Relaxed surfaces of SrSnO3 (I4/mcm)

Miller indices refer to the conventional cell with roughly a = 5.7 Å, c = 8.3 Å. A slab's termination, or an adsorbate's site, needn't be the most stable one. Unless it was free, the lattice is the bulk crystal's, which may come from another functional.

A (001) slab (18 O, 6 Sn and 6 Sr atoms), relaxed in r2SCAN with the first 10 atoms held:
30
Lattice="5.6753 0 0 0 5.6753 0 0 0 25.6811" pbc="T T F"
O 0 0 11.812
Sr 2.838 0 11.812
Sr 0 2.838 11.812
O 2.838 2.838 11.812
Sn 0 0 13.869
O 1.715 1.123 13.869
O 4.552 1.715 13.869
Sn 2.838 2.838 13.869
O 1.123 3.961 13.869
O 3.961 4.552 13.869
O 0 0 7.69
O 2.838 2.838 7.69
Sr 2.838 0 7.866
Sr 0 2.838 7.866
Sn 0 0 9.736
Sn 2.838 2.838 9.736
O 3.952 1.114 9.776
O 1.114 1.724 9.776
O 4.561 3.952 9.776
O 1.724 4.561 9.776
O 0 0 15.919
O 2.838 2.838 15.919
Sr 2.838 0 15.973
Sr 0 2.838 15.973
Sn 0 0 17.937
Sn 2.838 2.838 17.937
O 4.057 1.219 17.956
O 1.219 1.618 17.956
O 4.456 4.057 17.956
O 1.618 4.456 17.956

A (100) slab (24 O, 8 Sn and 8 Sr atoms), relaxed in r2SCAN with the first 16 atoms held:
40
Lattice="5.6753 0 0 0 8.2249 0 0 0 26.1588" pbc="T T F"
Sn 0 0 11.661
O 0 2.056 11.661
Sr 2.838 2.056 11.661
Sn 0 4.112 11.661
O 0 6.169 11.661
Sr 2.838 6.169 11.661
O 3.961 0 12.783
O 1.715 4.112 12.783
O 1.123 0 13.375
O 4.552 4.112 13.375
Sn 2.838 0 14.498
Sr 0 2.056 14.498
O 2.838 2.056 14.498
Sn 2.838 4.112 14.498
Sr 0 6.169 14.498
O 2.838 6.169 14.498
O 1.11 0 7.762
O 4.565 4.112 7.762
Sr 0 2.056 8.684
Sr 0 6.169 8.684
Sn 2.678 0 8.906
O 2.838 2.056 8.92
Sn 2.998 4.112 8.906
O 2.838 6.169 8.92
O 4.535 0 9.823
O 1.141 4.112 9.823
O 1.738 0 10.671
O 3.938 4.112 10.671
O 4.575 0 15.488
O 1.1 4.112 15.488
O 1.697 0 16.335
O 3.978 4.112 16.335
O 0 2.056 17.238
O 0 6.169 17.238
Sn 5.515 0 17.252
Sn 0.16 4.112 17.252
Sr 2.838 2.056 17.475
Sr 2.838 6.169 17.475
O 3.948 0 18.397
O 1.728 4.112 18.397

A (110) slab (18 O, 6 Sn and 6 Sr atoms), relaxed in r2SCAN with the first 10 atoms held:
30
Lattice="5.746 0 0 -0.1405 5.7443 0 0 0 25.8511" pbc="T T F"
O 1.401 1.436 11.713
Sn 0 0 12.132
O 4.274 1.436 12.132
Sn 2.803 2.872 12.132
O 1.331 4.308 12.132
O 4.204 4.308 12.55
Sr 2.873 0 14.138
O 0.292 0.3 14.138
O 2.51 2.573 14.138
Sr -0.07 2.872 14.138
O 4.204 4.308 7.651
Sn 2.842 2.913 8.152
Sn 5.566 5.704 8.152
O 1.401 1.436 8.343
O 4.274 1.436 8.271
O 1.331 4.308 8.271
Sr 2.857 0.016 10.062
Sr -0.054 2.857 10.062
O 3.09 3.167 10.129
O 5.318 5.45 10.129
O 4.204 4.308 15.76
O 4.274 1.436 16.111
O 1.331 4.308 16.111
Sn 0.012 0.012 16.165
Sn 2.791 2.86 16.165
O 1.401 1.436 16.575
Sr 5.559 2.986 17.944
Sr 2.849 5.631 17.944
O 3.06 3.136 18.16
O 5.348 5.48 18.16

A (211) slab (30 O, 10 Sn and 10 Sr atoms), relaxed in r2SCAN with the first 17 atoms held:
50
Lattice="5.746 0 0 -2.6622 9.5051 0 0 0 27.5261" pbc="T T F"
Sn 3.084 7.811 11.944
Sr 3.014 4.36 12.55
O -1.191 9.113 12.55
O -0.152 4.632 12.677
O 1.682 8.936 12.93
Sn 2.943 0.909 13.157
O 1.542 2.388 13.384
O 3.376 6.692 13.637
O 4.415 2.211 13.763
Sr 0.211 6.964 13.763
Sn 0.141 3.513 14.369
Sr 0.07 0.062 14.976
O 1.612 4.815 14.976
O 2.651 0.334 15.102
O -1.261 4.638 15.355
Sn 3.084 6.117 15.582
O 1.682 7.595 15.809
O 3.106 8.008 7.437
Sr 0.252 3.774 7.841
O 2.686 3.769 7.84
Sn 0.1 0.113 8.41
O 4.759 1.74 8.563
O 1.851 0.924 8.841
O 0.377 5.918 8.856
Sr 2.964 6.028 8.871
Sn 2.994 2.594 9.416
O 4.294 3.974 10.242
Sr 0.245 8.574 10.228
O 2.745 8.94 10.257
O 1.4 3.593 10.375
Sn 0.122 5.213 10.718
O -1.265 6.74 10.961
O 3.247 1.48 11.178
Sr 0.029 1.798 11.388
O 1.628 6.475 11.387
O 0.475 2.394 16.026
Sr 3.027 2.648 16.104
O -1.146 7.368 16.145
Sn 0.25 8.737 16.909
O 4.273 0.753 17.332
Sr 0.245 5.42 17.305
O 2.845 5.451 17.52
O 1.218 0.136 17.825
Sn 0.156 1.812 17.902
O 1.749 2.959 18.485
O 4.757 3.386 18.454
O 0.588 7.551 18.456
Sr 3.01 7.628 18.802
Sn 3.09 4.225 19.126
O 3.206 5.656 20.34
